Relaxed structures from a DFT study of interstitial O in amorphous InGaZnO4

They can include metastable forms and reference structures, such as a clean host or a free molecule. Learned potentials proposed many of the starting structures, and made any amorphous part.

A periodic cell (Ga24In24O97Zn24), relaxed in r2SCAN:
169
Lattice="12.8387 0 0 0 12.8387 0 0 0 12.8387" pbc="T T T"
O 12.559 9.38 0.129
O 2.454 6.083 0.195
In 12.64 12.618 0.167
O 6.665 3.769 0.442
In 6.553 12.221 0.358
O 9.803 6.553 0.468
O 7.072 9.986 0.548
Zn 3.033 10.622 0.473
Zn 11.36 2.803 0.598
O 9.888 9.703 0.578
In 0.786 7.697 0.691
In 8.454 8.193 0.693
In 1.6 2.365 0.847
Ga 5.215 2.757 0.9
Zn 9.379 11.561 0.89
O 4.764 7.354 1.004
O 2.62 8.698 0.967
O 5.423 0.981 1.133
O 5.096 5.926 1.193
O 1.477 11.679 1.308
O 4.759 11.185 1.408
Zn 8.394 3.622 1.49
O 12.583 1.547 1.584
Ga 3.328 5.143 1.624
O 11.192 11.935 1.569
Zn 11.578 9.994 1.734
Zn 10.882 5.996 1.992
O 7.946 12.307 1.971
O 1.861 4.004 2.143
O 10.49 4.027 2.071
O 12.739 6.683 2.313
Zn 4.231 12.796 2.298
O 2.634 1.209 2.391
O 4.551 3.648 2.473
In 6.187 9.944 2.494
O 7.629 8.247 2.641
Ga 3.158 8.155 2.727
O 7.593 5.261 2.835
O 7.533 2.381 2.854
Zn 6.171 6.852 2.916
Ga 1.696 12.447 2.95
Zn 11.678 0.402 2.987
O 2.877 6.32 3.044
Ga 8.277 0.757 3.24
O 4.869 8.501 3.319
O 1.737 9.029 3.517
O 11.329 9.346 3.538
O 10.115 1.393 3.611
In 0.768 5.237 3.625
O 10.089 6.705 3.604
In 2.956 2.802 3.689
Ga 10.64 3.192 3.701
In 6.283 3.84 3.701
Zn 9.344 8.458 3.722
Zn 0.009 8.162 3.82
O 3.198 11.909 3.961
O 0.343 12.765 4.083
Ga 8.769 5.66 4.215
O 12.329 3.635 4.304
O 5.378 5.741 4.385
O 6.098 10.641 4.438
O 9.339 3.969 4.791
O 2.328 4.386 4.846
O 8.209 12.702 4.833
O 4.339 1.935 4.936
Zn 2.256 10.227 4.894
Ga 3.566 5.793 4.963
O 0.088 6.676 5.037
Zn 5.086 9.052 5.217
O 9.019 9.508 5.248
Zn 4.168 0.008 5.405
O 3.409 7.495 5.537
In 10.989 10.079 5.548
Zn 9.779 0.676 5.73
Ga 7.099 11.496 5.695
O 6.676 3.736 5.76
O 8.163 6.333 5.818
O 10.997 12.101 5.778
O 0.613 10.359 5.999
In 0.144 12.409 6.205
In 12.523 3.238 6.35
Ga 8.418 3.311 6.265
O 3.685 10.052 6.253
O 5.839 12.77 6.435
O 10.688 2.363 6.51
In 6.14 6.112 6.454
In 4.797 3.027 6.64
O 6.154 8.204 6.585
O 0.682 1.503 6.709
O 4.214 5.042 6.726
Zn 8.06 8.748 6.718
Ga 12.762 6.512 6.807
O 2.752 12.686 6.925
O 8.407 1.565 7.006
O 0.717 4.804 7.163
O 11.446 8.972 7.241
O 7.428 10.621 7.317
Zn 9.325 6.064 7.384
In 3.061 8.191 7.389
Ga 6.829 0.858 7.687
O 11.234 5.921 7.71
O 0.968 7.746 7.711
Ga 3.295 11.14 7.692
Ga 2.053 1.262 7.89
O 3.112 2.713 7.86
O 8.714 4.225 7.856
Ga 0.251 9.742 7.881
O 6 2.43 8.198
O 12.548 11.546 8.237
In 2.432 4.612 8.308
O 8.873 7.743 8.28
Zn 5.997 9.732 8.3
In 9.991 2.269 8.48
O 2.133 9.923 8.505
O 6.221 5.942 8.627
O 2.989 6.495 8.843
O 4.577 8.522 8.911
Zn 10.524 8.752 8.934
O 4.555 11.204 8.996
O 11.931 3.151 9.094
Ga 11.774 4.996 9.218
O 7.123 0.102 9.309
In 7.007 3.935 9.296
Ga 4.742 6.736 9.415
O 10.268 0.451 9.488
O 1.363 0.786 9.517
Ga 1.056 7.551 9.645
Ga 11.383 11.836 9.595
O 0.549 5.759 9.741
O 12.637 8.965 9.736
O 10.029 10.521 9.834
Zn 5.342 12.659 10.047
O 8.686 2.691 10.094
O 7.136 9.387 10.072
In 8.105 11.316 10.092
In 8.055 7.403 10.166
Zn 3.521 9.825 10.191
O 2.252 3.676 10.337
O 10.642 5.209 10.639
O 3.985 1.038 10.678
In 0.18 2.176 10.667
O 5.381 3.844 10.666
O 7.801 5.347 10.779
Ga 2.423 0.065 10.896
O 10.058 8.029 10.868
Ga 3.861 2.902 10.951
O 2.034 8.167 11.106
O 4.577 6.492 11.202
Zn 0.74 9.965 11.255
O 12.138 11.418 11.281
In 9.485 1.223 11.399
Zn 9.208 4.154 11.383
O 2.41 11.135 11.362
O 6.119 11.436 11.357
In 1.255 5.112 11.643
Zn 10.866 9.749 11.681
Ga 10.848 6.64 11.787
Ga 6.211 9.47 11.774
O 11.513 1.304 11.865
O 4.406 9.283 11.862
O 8.595 12.329 12.035
O 1.414 0.967 12.13
In 6.12 5.41 12.093
O 7.058 7.609 12.067
O 12.592 6.499 12.23
Ga 3.561 7.651 12.313
O 0.223 3.492 12.386
O 9.443 2.873 12.8
O 3.594 3.126 12.825

A periodic cell (Ga24In24O97Zn24), relaxed in HSE06:
169
Lattice="12.8387 0 0 0 12.8387 0 0 0 12.8387" pbc="T T T"
O 12.566 9.364 0.142
O 2.463 6.078 0.168
In 12.643 12.624 0.176
O 6.657 3.765 0.438
In 6.544 12.224 0.387
O 9.829 6.599 0.473
Zn 3.017 10.617 0.487
Zn 11.365 2.812 0.597
O 9.881 9.725 0.582
O 7.063 10.003 0.568
In 0.791 7.686 0.695
In 8.464 8.215 0.702
In 1.601 2.366 0.843
Ga 5.213 2.751 0.899
Zn 9.384 11.588 0.884
O 4.777 7.318 0.986
O 2.62 8.678 0.967
O 5.42 0.979 1.146
O 5.083 5.915 1.157
O 1.471 11.697 1.324
O 4.749 11.185 1.417
Zn 8.391 3.603 1.476
O 12.59 1.555 1.581
Ga 3.324 5.15 1.61
O 11.201 11.939 1.566
Zn 11.574 10 1.742
Zn 10.873 5.993 2.001
O 7.959 12.344 1.956
O 1.87 4.005 2.127
O 10.488 4.019 2.079
O 12.748 6.672 2.311
Zn 4.22 12.795 2.306
O 2.624 1.224 2.396
O 4.56 3.644 2.47
In 6.164 9.926 2.487
O 7.629 8.248 2.629
Ga 3.145 8.15 2.734
O 7.536 2.387 2.857
O 7.595 5.261 2.851
Zn 6.174 6.847 2.911
Zn 11.678 0.41 2.979
O 2.876 6.317 3.028
Ga 1.683 12.473 2.961
Ga 8.277 0.766 3.245
O 4.86 8.491 3.305
O 1.738 9.027 3.525
O 10.114 1.393 3.617
In 0.766 5.228 3.614
O 10.082 6.686 3.615
O 11.339 9.339 3.552
In 2.971 2.815 3.673
Ga 10.635 3.19 3.708
In 6.285 3.846 3.686
Zn 9.339 8.438 3.727
Zn 0.016 8.145 3.833
O 3.182 11.932 3.968
O 0.33 12.773 4.092
Ga 8.773 5.638 4.231
O 12.327 3.633 4.3
O 5.371 5.732 4.371
O 6.1 10.627 4.415
O 9.341 3.949 4.808
O 2.321 4.387 4.814
O 8.201 12.7 4.827
O 4.307 1.945 4.949
Zn 2.249 10.24 4.898
Ga 3.563 5.788 4.954
O 0.093 6.646 5.039
Zn 5.084 9.044 5.213
O 9.032 9.466 5.261
Zn 4.142 0.03 5.431
O 3.391 7.482 5.534
In 10.971 10.073 5.549
Zn 9.778 0.672 5.728
O 6.659 3.719 5.734
Ga 7.073 11.501 5.676
O 8.158 6.288 5.833
O 10.983 12.082 5.788
O 0.626 10.389 6.019
In 0.113 12.412 6.212
In 12.548 3.206 6.323
Ga 8.387 3.318 6.27
O 3.683 10.04 6.255
In 6.13 6.091 6.435
O 5.847 12.788 6.42
O 10.731 2.334 6.531
In 4.791 3.025 6.639
O 6.148 8.161 6.551
O 0.704 1.482 6.707
O 4.204 5.023 6.692
Zn 8.03 8.74 6.719
Ga 12.783 6.477 6.809
O 8.416 1.574 6.999
O 2.791 12.685 6.973
O 0.712 4.763 7.176
O 11.447 9.016 7.25
O 7.387 10.601 7.275
Zn 9.326 6.064 7.402
In 3.058 8.175 7.38
Ga 6.84 0.859 7.677
O 11.245 5.922 7.712
O 0.966 7.731 7.706
Ga 3.296 11.115 7.7
Ga 2.06 1.257 7.904
O 3.113 2.711 7.863
O 8.713 4.215 7.855
Ga 0.25 9.763 7.886
O 6.018 2.436 8.171
In 2.435 4.601 8.306
O 8.862 7.741 8.304
Zn 5.989 9.757 8.329
O 12.549 11.564 8.255
In 9.998 2.28 8.473
O 2.131 9.902 8.498
O 6.18 5.878 8.583
O 3.001 6.474 8.817
O 4.582 8.502 8.885
Zn 10.511 8.784 8.929
O 4.544 11.18 9.014
O 11.91 3.162 9.146
Ga 11.778 5.006 9.225
O 7.11 0.071 9.284
In 7.001 3.938 9.285
Ga 4.748 6.721 9.391
O 10.295 0.485 9.504
O 1.362 0.812 9.535
Ga 1.054 7.561 9.635
Ga 11.378 11.848 9.606
O 0.549 5.772 9.745
O 12.648 8.976 9.734
O 10.013 10.552 9.84
O 8.687 2.699 10.08
O 7.144 9.415 10.089
In 8.103 11.34 10.144
Zn 5.336 12.641 10.052
In 8.088 7.441 10.204
Zn 3.503 9.789 10.197
O 2.281 3.702 10.333
O 10.637 5.253 10.633
O 3.977 1.031 10.676
In 0.158 2.166 10.679
O 5.396 3.817 10.67
O 7.781 5.376 10.762
Ga 2.414 0.068 10.907
Ga 3.864 2.895 10.95
O 10.08 8.053 10.876
O 2.064 8.171 11.075
O 4.612 6.501 11.183
Zn 9.207 4.179 11.343
Zn 0.736 9.968 11.259
O 12.13 11.424 11.295
In 9.495 1.253 11.395
O 2.404 11.14 11.368
O 6.137 11.455 11.385
In 1.261 5.11 11.629
Zn 10.872 9.766 11.693
Ga 10.869 6.664 11.794
Ga 6.216 9.48 11.789
O 11.51 1.303 11.885
O 4.418 9.275 11.861
O 8.602 12.371 12.033
O 1.406 0.967 12.139
In 6.111 5.38 12.072
O 7.091 7.644 12.074
O 12.612 6.5 12.227
Ga 3.576 7.641 12.303
O 0.241 3.491 12.371
O 9.455 2.907 12.773
O 3.599 3.107 12.821

A periodic cell (Ga24In24O97Zn24, charge -1, net moment 1 μB), relaxed in r2SCAN:
169
Lattice="12.8387 0 0 0 12.8387 0 0 0 12.8387" pbc="T T T"
O 2.44 6.079 0.164
O 12.59 9.359 0.186
In 6.593 12.137 0.178
In 12.646 12.591 0.189
O 6.742 3.786 0.452
O 9.815 6.584 0.486
O 7.03 9.901 0.451
Zn 3.039 10.584 0.486
Zn 11.383 2.764 0.614
O 9.877 9.747 0.639
In 0.805 7.674 0.725
In 8.454 8.216 0.686
O 5.495 0.975 0.77
In 1.666 2.34 0.838
Ga 5.284 2.757 0.818
O 2.749 8.568 0.968
O 5.005 6.16 1.125
Zn 9.35 11.623 1.062
O 4.748 11.192 1.307
O 1.474 11.626 1.305
Zn 8.438 3.505 1.521
O 12.651 1.538 1.569
Ga 3.449 5.206 1.595
O 11.195 11.954 1.621
Zn 11.588 10.013 1.758
Zn 10.864 5.987 2.01
O 1.964 4.01 2.103
O 10.5 4.027 2.072
O 7.678 11.964 2.072
Zn 4.415 0.047 2.168
O 12.73 6.661 2.316
O 2.729 1.147 2.369
O 4.631 3.598 2.437
In 6.243 10.057 2.462
O 7.607 8.272 2.625
Zn 6.097 6.797 2.7
O 7.629 5.236 2.809
Ga 3.1 8.165 2.812
O 7.508 2.262 2.893
Ga 1.771 12.391 2.95
Zn 11.729 0.459 3.011
O 2.869 6.319 3.044
O 4.871 8.512 3.15
Ga 7.463 0.474 3.352
O 1.643 9.006 3.5
In 3.025 2.785 3.643
In 0.849 5.242 3.599
O 10.078 6.774 3.597
O 11.279 9.376 3.569
O 5.625 0.13 3.677
O 10.302 1.463 3.749
Ga 10.687 3.23 3.723
In 6.328 3.831 3.685
Zn 9.291 8.523 3.713
Zn 12.744 8.132 3.831
O 3.101 11.747 4.045
O 0.394 12.753 4.072
Ga 8.765 5.708 4.193
O 12.387 3.702 4.293
O 5.42 5.755 4.336
O 6.141 10.513 4.527
O 9.368 4.043 4.789
O 2.395 4.368 4.821
O 8.231 12.564 4.843
Ga 3.625 5.767 4.94
Zn 2.195 10.22 4.902
O 4.266 1.952 5.036
O 0.119 6.66 5.032
Zn 5.042 8.939 5.137
O 8.966 9.548 5.285
Zn 4.309 12.783 5.259
Zn 9.798 0.72 5.526
O 3.453 7.497 5.467
In 10.957 10.12 5.581
O 6.709 3.756 5.755
O 8.195 6.398 5.819
Ga 7.164 11.394 5.797
O 10.991 12.128 5.888
O 0.567 10.327 6.006
Ga 8.478 3.309 6.247
In 0.173 12.4 6.183
In 12.535 3.216 6.31
O 3.681 9.963 6.253
In 6.186 6.071 6.436
O 10.66 2.466 6.529
O 5.875 12.642 6.522
O 6.161 8.197 6.564
In 4.785 3.07 6.664
O 4.262 5.088 6.707
Zn 8.114 8.608 6.713
O 0.661 1.489 6.755
Ga 12.767 6.457 6.792
O 8.418 1.552 6.941
O 2.745 12.655 6.908
O 0.734 4.769 7.133
O 11.418 8.965 7.245
In 3.022 8.14 7.349
Zn 9.353 6.002 7.381
O 7.495 10.539 7.471
Ga 6.842 0.881 7.648
Ga 3.294 11.105 7.65
O 11.252 5.882 7.717
O 0.953 7.701 7.703
Ga 2.078 1.226 7.882
O 3.109 2.709 7.895
O 8.685 4.215 7.864
Ga 0.234 9.73 7.879
O 6.003 2.433 8.188
Zn 5.928 9.545 8.209
O 8.921 7.673 8.291
O 12.557 11.522 8.264
In 2.34 4.549 8.396
In 9.989 2.225 8.473
O 2.114 9.891 8.478
O 6.246 5.934 8.632
O 2.966 6.424 8.83
O 4.501 8.435 8.886
Zn 10.548 8.706 8.965
O 4.553 11.124 8.963
O 11.913 3.128 9.153
Ga 11.743 4.963 9.246
O 7.157 0.129 9.279
In 7.005 3.905 9.338
Ga 4.723 6.659 9.395
O 10.266 0.426 9.488
O 1.373 0.753 9.514
Ga 1.034 7.51 9.633
In 8.001 11.13 9.639
Ga 11.36 11.805 9.588
O 0.545 5.705 9.742
O 12.613 8.913 9.729
O 9.978 10.504 9.789
O 7.086 9.189 9.966
Zn 5.358 12.604 9.972
O 8.706 2.667 10.099
In 8.059 7.287 10.156
Zn 3.497 9.785 10.168
O 2.228 3.612 10.379
O 3.995 0.977 10.617
O 10.595 5.253 10.639
In 0.186 2.123 10.68
O 5.369 3.832 10.686
O 7.776 5.291 10.826
Ga 2.431 0.014 10.884
Ga 3.876 2.842 10.939
O 10.026 8.057 10.909
O 2.016 8.151 11.076
O 4.564 6.461 11.192
O 6.222 11.306 11.166
Zn 0.688 9.924 11.271
O 12.072 11.357 11.299
In 9.475 1.165 11.4
Zn 9.211 4.125 11.411
O 2.396 11.079 11.353
In 1.225 5.071 11.667
Ga 6.222 9.384 11.679
Zn 10.746 9.817 11.715
Ga 10.849 6.669 11.807
O 4.418 9.185 11.835
O 11.522 1.239 11.864
O 1.439 0.92 12.131
O 7.061 7.543 12.079
In 6.108 5.468 12.214
O 12.601 6.51 12.216
Ga 3.499 7.592 12.235
O 8.596 12.395 12.247
O 0.22 3.449 12.401
O 9.489 2.839 12.803
O 3.62 3.094 12.8

A periodic cell (Ga24In24O97Zn24, charge -1, net moment 1 μB), relaxed in HSE06:
169
Lattice="12.8387 0 0 0 12.8387 0 0 0 12.8387" pbc="T T T"
O 2.446 6.077 0.138
O 12.597 9.346 0.197
In 6.608 12.142 0.193
In 12.643 12.601 0.201
O 6.744 3.804 0.443
O 9.842 6.633 0.496
O 7.018 9.913 0.469
Zn 3.034 10.585 0.502
Zn 11.39 2.779 0.615
O 9.865 9.774 0.648
O 5.508 0.984 0.742
In 0.806 7.664 0.728
In 8.458 8.24 0.691
In 1.664 2.343 0.835
Ga 5.297 2.765 0.801
O 2.74 8.556 0.957
O 5.012 6.136 1.112
Zn 9.353 11.652 1.094
O 4.746 11.204 1.328
O 1.474 11.647 1.32
Zn 8.448 3.515 1.504
O 12.657 1.548 1.567
Ga 3.445 5.215 1.578
O 11.21 11.956 1.631
Zn 11.585 10.015 1.764
Zn 10.858 5.988 2.023
Zn 4.388 0.083 2.109
O 1.981 4.01 2.087
O 10.506 4.024 2.09
O 7.655 11.975 2.103
O 12.747 6.645 2.314
O 2.717 1.163 2.372
O 4.652 3.58 2.431
In 6.237 10.05 2.473
O 7.616 8.269 2.612
Zn 6.095 6.803 2.691
O 7.653 5.233 2.82
Ga 3.105 8.158 2.803
O 7.524 2.278 2.883
Zn 11.736 0.468 3.013
O 2.87 6.317 3.025
Ga 1.767 12.407 2.965
O 4.87 8.504 3.129
Ga 7.507 0.505 3.348
O 1.661 9.002 3.506
In 3.05 2.797 3.625
In 0.854 5.228 3.593
O 10.083 6.752 3.621
O 11.303 9.357 3.578
O 5.606 0.245 3.663
Ga 10.684 3.224 3.736
In 6.339 3.849 3.66
Zn 9.292 8.498 3.716
O 10.301 1.461 3.757
Zn 12.771 8.112 3.839
O 3.092 11.766 4.062
O 0.393 12.767 4.084
Ga 8.777 5.685 4.214
O 12.39 3.693 4.294
O 5.423 5.755 4.313
O 6.153 10.492 4.512
O 9.38 4.026 4.822
O 2.4 4.366 4.79
Ga 3.63 5.766 4.922
Zn 2.2 10.223 4.91
O 8.207 12.582 4.854
O 4.251 1.949 5.033
O 0.131 6.629 5.037
Zn 5.048 8.943 5.138
O 8.996 9.505 5.294
Zn 4.251 12.795 5.312
Zn 9.799 0.715 5.539
O 3.438 7.484 5.464
In 10.957 10.1 5.574
O 6.692 3.738 5.72
O 8.185 6.363 5.832
Ga 7.123 11.395 5.773
O 10.977 12.1 5.868
O 0.58 10.358 6.023
In 0.134 12.403 6.184
In 12.56 3.171 6.286
Ga 8.434 3.316 6.252
O 3.675 9.943 6.269
In 6.173 6.06 6.421
O 5.872 12.657 6.503
O 10.712 2.41 6.558
O 6.158 8.163 6.572
O 0.698 1.46 6.743
In 4.771 3.072 6.651
O 4.273 5.075 6.656
Zn 8.099 8.591 6.704
Ga 12.782 6.418 6.794
O 8.423 1.565 6.937
O 2.811 12.654 6.962
O 0.717 4.721 7.149
In 3.008 8.111 7.339
O 11.43 8.999 7.255
Zn 9.352 5.998 7.398
O 7.464 10.524 7.443
Ga 6.841 0.89 7.629
O 11.26 5.885 7.723
O 0.952 7.674 7.704
Ga 3.294 11.074 7.67
Ga 2.093 1.215 7.896
O 3.105 2.712 7.89
O 8.685 4.203 7.862
Ga 0.23 9.758 7.888
O 6.012 2.448 8.153
Zn 5.904 9.492 8.192
O 8.921 7.67 8.31
O 12.539 11.542 8.279
In 2.31 4.521 8.419
In 9.986 2.239 8.473
O 2.098 9.875 8.476
O 6.208 5.875 8.597
O 2.973 6.374 8.802
O 4.469 8.397 8.871
Zn 10.544 8.729 8.961
O 4.55 11.084 8.983
O 7.14 0.104 9.24
O 11.89 3.14 9.207
In 6.988 3.909 9.332
Ga 11.741 4.972 9.254
Ga 4.714 6.626 9.376
O 10.278 0.462 9.511
O 1.372 0.774 9.527
Ga 1.02 7.517 9.624
In 7.965 11.098 9.552
Ga 11.337 11.819 9.598
O 0.544 5.71 9.75
O 12.613 8.922 9.73
O 9.943 10.533 9.775
O 7.067 9.179 9.957
Zn 5.356 12.575 9.981
O 8.695 2.675 10.091
In 8.087 7.315 10.184
Zn 3.48 9.755 10.174
O 2.236 3.614 10.389
O 3.988 0.964 10.614
O 10.588 5.302 10.633
In 0.168 2.115 10.694
O 5.374 3.811 10.693
O 7.758 5.319 10.802
Ga 2.42 0.016 10.892
Ga 3.877 2.83 10.943
O 10.037 8.085 10.92
O 2.035 8.15 11.042
O 4.585 6.471 11.179
O 6.274 11.313 11.176
Zn 0.673 9.93 11.278
O 12.049 11.361 11.309
In 9.48 1.197 11.407
Zn 9.208 4.152 11.371
O 2.383 11.082 11.358
In 1.224 5.069 11.662
Ga 6.228 9.4 11.684
Zn 10.731 9.841 11.726
Ga 10.864 6.697 11.815
O 4.427 9.181 11.836
O 11.522 1.238 11.882
O 1.431 0.92 12.139
O 7.087 7.564 12.086
In 6.11 5.474 12.2
O 12.615 6.515 12.212
Ga 3.499 7.591 12.212
O 8.595 12.503 12.344
O 0.233 3.451 12.395
O 9.511 2.888 12.778
O 3.624 3.075 12.8

A periodic cell (Ga24In24O97Zn24, charge -2), relaxed in r2SCAN:
169
Lattice="12.8387 0 0 0 12.8387 0 0 0 12.8387" pbc="T T T"
O 2.435 6.084 0.174
O 12.589 9.354 0.202
In 6.627 12.122 0.153
In 12.661 12.59 0.215
O 7.019 9.897 0.445
O 6.769 3.813 0.465
O 9.82 6.613 0.502
Zn 3.059 10.596 0.494
O 5.521 1.001 0.564
Zn 11.406 2.768 0.616
In 0.811 7.673 0.733
In 8.45 8.237 0.702
O 9.872 9.778 0.669
In 1.681 2.344 0.85
Ga 5.311 2.767 0.796
O 2.758 8.574 0.968
O 5.005 6.139 1.132
Zn 9.362 11.661 1.128
O 4.765 11.224 1.295
O 1.484 11.61 1.316
Zn 8.498 3.486 1.458
O 12.663 1.551 1.583
Ga 3.451 5.194 1.593
O 11.218 11.967 1.661
Zn 11.599 10.022 1.769
Zn 10.864 6.008 2.027
Zn 4.488 0.144 2.055
O 2 3.996 2.116
O 10.502 4.043 2.052
O 7.651 11.982 2.074
O 2.742 1.14 2.337
O 12.737 6.66 2.324
O 4.675 3.551 2.457
In 6.242 10.091 2.486
O 7.632 8.323 2.642
Zn 6.091 6.807 2.722
O 7.685 2.315 2.841
O 7.613 5.342 2.808
Ga 3.113 8.158 2.81
O 2.879 6.314 3.04
Ga 1.849 12.373 2.954
Zn 11.805 0.468 3.053
O 4.885 8.491 3.133
Ga 7.381 0.533 3.326
O 5.575 0.607 3.545
O 1.653 8.989 3.504
In 6.419 3.819 3.627
In 0.878 5.241 3.593
O 10.093 6.808 3.619
O 11.293 9.388 3.582
In 3.085 2.731 3.668
Ga 10.664 3.252 3.71
Zn 9.306 8.574 3.716
O 10.385 1.475 3.792
Zn 12.748 8.13 3.844
O 3.161 11.678 4.034
O 0.477 12.743 4.09
Ga 8.758 5.758 4.194
O 12.366 3.745 4.275
O 5.427 5.718 4.36
O 6.155 10.463 4.543
O 9.325 4.067 4.745
O 2.406 4.354 4.804
O 8.204 12.576 4.79
Ga 3.633 5.736 4.948
Zn 2.195 10.21 4.91
O 0.138 6.654 5.037
Zn 4.494 12.768 5.033
Zn 5.053 8.936 5.15
O 3.822 1.795 5.308
O 8.993 9.577 5.315
Zn 9.782 0.68 5.493
O 3.47 7.461 5.49
In 10.998 10.136 5.602
O 6.689 3.628 5.702
O 8.178 6.398 5.835
Ga 7.194 11.354 5.753
O 11.043 12.154 5.881
O 0.542 10.28 5.998
Ga 8.495 3.284 6.225
In 0.248 12.394 6.207
In 12.513 3.252 6.281
O 3.664 9.941 6.273
In 6.165 6.044 6.447
O 10.603 2.595 6.531
O 5.89 12.624 6.466
O 6.16 8.163 6.595
In 4.752 2.991 6.652
O 4.254 5.022 6.726
Zn 8.114 8.584 6.7
O 0.554 1.53 6.839
Ga 12.77 6.445 6.792
O 8.447 1.513 6.929
O 2.448 12.556 6.982
O 0.749 4.764 7.145
O 11.406 8.949 7.263
Zn 9.342 5.985 7.391
In 3.015 8.128 7.354
O 7.488 10.525 7.463
Ga 6.851 0.856 7.606
Ga 3.249 11.1 7.648
O 11.248 5.847 7.692
O 0.943 7.687 7.71
O 8.616 4.218 7.84
Ga 2.022 1.247 7.895
Ga 0.227 9.705 7.888
O 3.131 2.667 8.011
O 6.009 2.4 8.167
Zn 5.917 9.52 8.181
O 8.931 7.66 8.301
O 12.545 11.488 8.273
In 2.371 4.534 8.387
In 9.992 2.218 8.463
O 2.103 9.85 8.498
O 6.221 5.917 8.635
O 2.961 6.419 8.839
O 4.49 8.44 8.901
O 4.523 11.152 8.947
Zn 10.543 8.71 8.985
O 7.154 0.114 9.246
O 11.876 3.14 9.208
Ga 11.739 4.973 9.248
In 6.981 3.888 9.323
Ga 4.717 6.665 9.405
O 10.294 0.435 9.489
O 1.33 0.761 9.545
Ga 1.036 7.507 9.638
In 7.98 11.104 9.595
Ga 11.365 11.799 9.597
O 12.602 8.896 9.747
O 0.534 5.71 9.751
O 9.964 10.515 9.792
O 7.074 9.162 9.954
Zn 5.358 12.615 9.966
O 8.702 2.659 10.08
In 8.067 7.278 10.163
Zn 3.493 9.799 10.164
O 2.225 3.63 10.399
O 3.978 0.973 10.606
O 10.565 5.32 10.609
In 0.179 2.128 10.701
O 5.37 3.816 10.692
O 7.763 5.285 10.809
Ga 2.416 0.014 10.884
Ga 3.868 2.836 10.94
O 10.011 8.089 10.937
O 2.004 8.139 11.094
O 6.248 11.297 11.134
O 4.561 6.461 11.202
Zn 0.674 9.915 11.285
O 12.062 11.351 11.315
In 9.493 1.164 11.391
Zn 9.223 4.136 11.356
O 2.384 11.077 11.354
In 1.226 5.078 11.67
Ga 6.224 9.377 11.67
Zn 10.707 9.857 11.735
Ga 10.848 6.699 11.819
O 4.417 9.189 11.826
O 11.535 1.221 11.886
O 7.068 7.537 12.087
O 1.452 0.919 12.155
In 6.115 5.476 12.218
O 12.591 6.502 12.236
Ga 3.496 7.598 12.239
O 8.638 12.407 12.28
O 0.226 3.456 12.414
O 9.538 2.864 12.745
O 3.633 3.124 12.807
